Relaxed surfaces of CdZn3Te4 (P-43m)

Miller indices refer to the conventional cell with roughly a = 6.3 Å. A slab's termination, or an adsorbate's site, needn't be the most stable one. Unless it was free, the lattice is the bulk crystal's, which may come from another functional.

A (110) slab (3 Cd, 12 Te and 9 Zn atoms), relaxed in r2SCAN+rVV10 with the first 8 atoms held:
24
Lattice="6.1422 0 0 0 8.6864 0 0 0 25.3191" pbc="T T F"
Cd 0 0 11.533
Te 4.549 2.253 11.533
Zn 0 4.343 11.533
Te 4.549 6.434 11.533
Te 1.593 4.343 13.624
Zn 3.071 2.172 13.705
Zn 3.071 6.515 13.705
Te 1.593 0 13.786
Te 4.387 2.067 6.952
Te 4.387 6.619 6.952
Cd 5.736 4.343 7.632
Zn 5.707 0 7.708
Te 1.62 0 9.263
Zn 3.147 2.174 9.259
Zn 3.147 6.513 9.259
Te 1.635 4.343 9.45
Te 4.598 2.107 15.853
Te 4.598 6.579 15.853
Zn 0.052 0 15.965
Cd 0.152 4.343 16.066
Zn 2.661 2.141 17.559
Zn 2.661 6.546 17.559
Te 1.372 0 18.232
Te 1.633 4.343 18.444

A (100) slab (3 Cd, 12 Te and 9 Zn atoms), relaxed in r2SCAN+rVV10:
24
Lattice="6.1422 0 0 0 6.1422 0 0 0 32.8066" pbc="T T F"
Zn 3.071 0 8.412
Te 4.692 1.827 8.455
Te 1.45 4.316 8.455
Cd 0 0 10.074
Zn 3.071 3.071 10.189
Te 1.591 1.561 11.777
Te 4.551 4.581 11.777
Zn 3.071 0 13.302
Zn 0 3.071 13.255
Te 4.552 1.607 14.78
Te 1.59 4.535 14.78
Cd 0 0 16.403
Zn 3.071 3.071 16.403
Te 1.607 1.59 18.027
Te 4.535 4.552 18.027
Zn 0 3.071 19.505
Zn 3.071 0 19.552
Te 4.581 1.591 21.03
Te 1.561 4.551 21.03
Zn 3.071 3.071 22.618
Cd 0 0 22.732
Te 1.827 1.45 24.352
Zn 0 3.071 24.394
Te 4.316 4.692 24.352

A (210) slab (4 Cd, 16 Te and 12 Zn atoms), relaxed in r2SCAN+rVV10 with the first 14 atoms held:
32
Lattice="6.1422 0 0 0 13.7344 0 0 0 26.741" pbc="T T F"
Zn 3.071 5.494 11.31
Zn 0 12.361 11.31
Te 4.549 0.61 11.971
Te 1.593 7.528 12.074
Cd 0 2.747 12.684
Zn 3.071 9.614 12.684
Te 1.593 11.7 13.294
Te 4.549 4.884 13.396
Zn 3.071 0 14.057
Zn 0 6.867 14.057
Te 4.549 8.85 14.718
Te 1.593 2.035 14.821
Zn 3.071 4.12 15.431
Cd 0 10.988 15.431
Te 4.164 2.269 7.69
Cd 6.002 0.494 8.266
Te 4.272 6.178 9.043
Zn 5.548 3.983 9.097
Te 1.733 12.706 9.27
Zn 2.965 1.228 9.891
Cd 5.678 8.111 10.362
Te 1.536 3.434 10.473
Te 4.422 10.5 10.573
Te 1.373 6.047 16.183
Te 4.531 13.17 16.159
Zn 2.578 8.295 16.302
Zn 6.074 1.518 16.848
Te 4.722 3.685 17.515
Zn 2.519 12.409 17.61
Te 1.447 10.114 17.735
Zn 2.997 2.099 18.254
Te 1.254 0.513 18.974

A (310) slab (6 Cd, 24 Te and 18 Zn atoms), relaxed in r2SCAN+rVV10 with the first 24 atoms held:
48
Lattice="6.1422 0 0 0 19.4234 0 0 0 28.9475" pbc="T T F"
Zn 3.071 2.914 12.046
Te 4.549 7.697 12.01
Zn 3.071 12.625 12.046
Te 4.549 17.554 12.082
Te 1.593 4.892 12.944
Zn 0 0 13.017
Cd 0 9.712 13.017
Te 1.593 14.531 13.09
Te 4.549 1.87 13.952
Zn 3.071 6.798 13.988
Te 4.549 11.727 14.024
Zn 3.071 16.51 13.988
Te 1.593 18.488 14.887
Cd 0 3.885 14.959
Te 1.593 8.704 15.032
Zn 0 13.596 14.959
Zn 3.071 0.971 15.931
Zn 3.071 10.683 15.931
Te 4.549 15.466 15.894
Te 4.549 5.9 15.967
Te 1.593 12.661 16.829
Zn 0 7.769 16.902
Cd 0 17.481 16.902
Te 1.593 2.877 16.974
Te 4.274 19.411 7.908
Zn 6.094 17.852 8.412
Te 1.762 16.302 8.952
Cd 5.605 1.77 9.587
Te 4.333 13.585 9.893
Te 4.268 4.08 9.97
Zn 3.025 18.349 10.062
Zn 0.018 12.025 10.392
Te 1.839 10.511 10.983
Cd 6.106 15.473 11.012
Te 1.581 0.9 11.1
Zn 5.699 5.506 11.536
Zn 2.607 5.142 17.438
Te 4.735 0.324 17.921
Te 4.544 9.679 17.865
Zn 3.05 14.604 17.896
Zn 3.076 18.073 18.556
Cd 6.125 11.758 18.949
Te 1.245 6.668 18.982
Te 1.432 16.334 19.09
Zn 2.542 8.829 19.259
Te 4.655 13.943 19.957
Zn 3.051 12.18 20.503
Te 1.45 10.402 21.037

A (110) slab (5 Cd, 20 Te and 15 Zn atoms), relaxed in r2SCAN+rVV10 with the first 16 atoms held:
40
Lattice="6.1422 0 0 0 8.6864 0 0 0 34.0055" pbc="T T F"
Te 1.593 4.343 13.624
Zn 3.071 2.172 13.705
Zn 3.071 6.515 13.705
Te 1.593 0 13.786
Zn 0 0 15.876
Te 4.549 2.091 15.876
Cd 0 4.343 15.876
Te 4.549 6.596 15.876
Te 1.593 0 17.967
Zn 3.071 2.172 18.048
Zn 3.071 6.515 18.048
Te 1.593 4.343 18.129
Cd 0 0 20.22
Te 4.549 2.253 20.22
Zn 0 4.343 20.22
Te 4.549 6.434 20.22
Te 4.363 2.069 6.911
Te 4.363 6.617 6.911
Cd 5.704 4.343 7.611
Zn 5.673 0 7.677
Te 1.594 0 9.221
Zn 3.113 2.176 9.21
Zn 3.113 6.51 9.21
Te 1.605 4.343 9.422
Cd 0.009 0 11.513
Te 4.517 2.252 11.482
Zn 6.135 4.343 11.527
Te 4.517 6.434 11.482
Zn 3.066 2.19 22.389
Te 1.54 4.343 22.388
Zn 3.066 6.496 22.389
Te 1.587 0 22.528
Te 4.579 2.107 24.556
Te 4.579 6.58 24.556
Zn 0.032 0 24.693
Cd 0.113 4.343 24.842
Zn 2.651 2.138 26.272
Zn 2.651 6.549 26.272
Te 1.361 0 26.953
Te 1.645 4.343 27.178
